Relaxed crystal structures

Cd2InTaO6 (P21/c), relaxed in HSE06:
{"group": "P2_1/n", "cell": {"a": 5.479, "b": 5.614, "c": 7.948, "beta": 90.18}, "sites": [["Cd", "4e", 0.9906, 0.0446, 0.2494], ["In", "2c", 0.5, 0, 0.5], ["Ta", "2b", 0.5, 0, 0], ["O", "4e", 0.1102, 0.4485, 0.262], ["O", "4e", 0.6784, 0.2948, 0.0634], ["O", "4e", 0.7026, 0.3154, 0.4457]]}

Lu3InO6 (R3), relaxed in HSE06:
{"group": "R3", "cell": {"a": 5.607, "c": 14.857}, "sites": [["In", "3a", 0, 0, 0.357], ["Lu", "3a", 0, 0, 0.1441], ["Lu", "3a", 0, 0, 0.6444], ["Lu", "3a", 0, 0, 0.8591], ["O", "9b", 0.2951, 0.0028, 0.252], ["O", "9b", 0.7069, 0.0085, 0.7517]]}

Lu4In2O9 (C2/m), relaxed in HSE06:
{"group": "C2/m", "cell": {"a": 13.682, "b": 3.387, "c": 8.41, "beta": 101.97}, "sites": [["Lu", "4i", 0.6357, 0, 0.489], ["Lu", "4i", 0.6879, 0, 0.1349], ["In", "4i", 0.9694, 0, 0.1824], ["O", "4i", 0.1249, 0, 0.2765], ["O", "4i", 0.8272, 0, 0.039], ["O", "4i", 0.7874, 0, 0.3806], ["O", "4i", 0.4677, 0, 0.3386], ["O", "2b", 0, 0.5, 0]]}

Lu4In2O9 (C2/m), relaxed in HSE06:
{"group": "C2/m", "cell": {"a": 13.951, "b": 3.346, "c": 8.34, "beta": 100.18}, "sites": [["Lu", "4i", 0.6347, 0, 0.4853], ["In", "4i", 0.6962, 0, 0.1416], ["Lu", "4i", 0.9683, 0, 0.1807], ["O", "4i", 0.126, 0, 0.2844], ["O", "4i", 0.8258, 0, 0.0223], ["O", "4i", 0.7904, 0, 0.3747], ["O", "4i", 0.468, 0, 0.3423], ["O", "2b", 0, 0.5, 0]]}

Lu3InO6 (P21/c), relaxed in HSE06:
{"group": "P2_1/n", "cell": {"a": 5.461, "b": 5.735, "c": 8.277, "beta": 91.09}, "sites": [["Lu", "4e", 0.9748, 0.0583, 0.2553], ["Lu", "2c", 0.5, 0, 0.5], ["In", "2b", 0.5, 0, 0], ["O", "4e", 0.1535, 0.4193, 0.2496], ["O", "4e", 0.6829, 0.3077, 0.0766], ["O", "4e", 0.6944, 0.3081, 0.413]]}

Hg2InTaO6 (P21/c), relaxed in HSE06:
{"group": "P2_1/n", "cell": {"a": 5.568, "b": 5.636, "c": 8.035, "beta": 90.29}, "sites": [["Hg", "4e", 0.9961, 0.0274, 0.2514], ["In", "2c", 0.5, 0, 0.5], ["Ta", "2b", 0.5, 0, 0], ["O", "4e", 0.1025, 0.4588, 0.2618], ["O", "4e", 0.685, 0.291, 0.0575], ["O", "4e", 0.7097, 0.3101, 0.4483]]}

Lu3InO6 (C2/m), relaxed in HSE06:
{"group": "C2/m", "cell": {"a": 13.619, "b": 3.419, "c": 13.063, "beta": 122.65}, "sites": [["Lu", "4i", 0.6317, 0, 0.9919], ["Lu", "4i", 0.5981, 0, 0.7305], ["Lu", "4i", 0.8548, 0, 0.4769], ["In", "4i", 0.8866, 0, 0.7594], ["O", "4i", 0.066, 0, 0.837], ["O", "4i", 0.7088, 0, 0.6512], ["O", "4i", 0.7576, 0, 0.9119], ["O", "4i", 0.4233, 0, 0.8756], ["O", "4i", 0.3598, 0, 0.6063], ["O", "4i", 0.0407, 0, 0.6133]]}

Lu4In2O9 (Pmm2), relaxed in HSE06:
{"group": "Pmm2", "cell": {"a": 11.098, "b": 3.526, "c": 5.337}, "sites": [["Lu", "1a", 0, 0, 0.01], ["Lu", "2e", 0.3337, 0, 0.8974], ["Lu", "1d", 0.5, 0.5, 0.459], ["In", "2f", 0.1643, 0.5, 0.4604], ["O", "1b", 0, 0.5, 0.2388], ["O", "2f", 0.3255, 0.5, 0.6722], ["O", "2e", 0.1302, 0, 0.7111], ["O", "2e", 0.2079, 0, 0.2184], ["O", "1c", 0.5, 0, 0.6844], ["O", "1c", 0.5, 0, 0.1721]]}

Lu4In2O9 (C2/m), relaxed in HSE06:
{"group": "C2/m", "cell": {"a": 14.248, "b": 3.377, "c": 8.201, "beta": 98.42}, "sites": [["In", "4i", 0.6499, 0, 0.4958], ["Lu", "4i", 0.6862, 0, 0.1333], ["Lu", "4i", 0.9644, 0, 0.1917], ["O", "4i", 0.1183, 0, 0.2912], ["O", "4i", 0.8252, 0, 0.0343], ["O", "4i", 0.7778, 0, 0.3739], ["O", "4i", 0.4465, 0, 0.3411], ["O", "2b", 0, 0.5, 0]]}
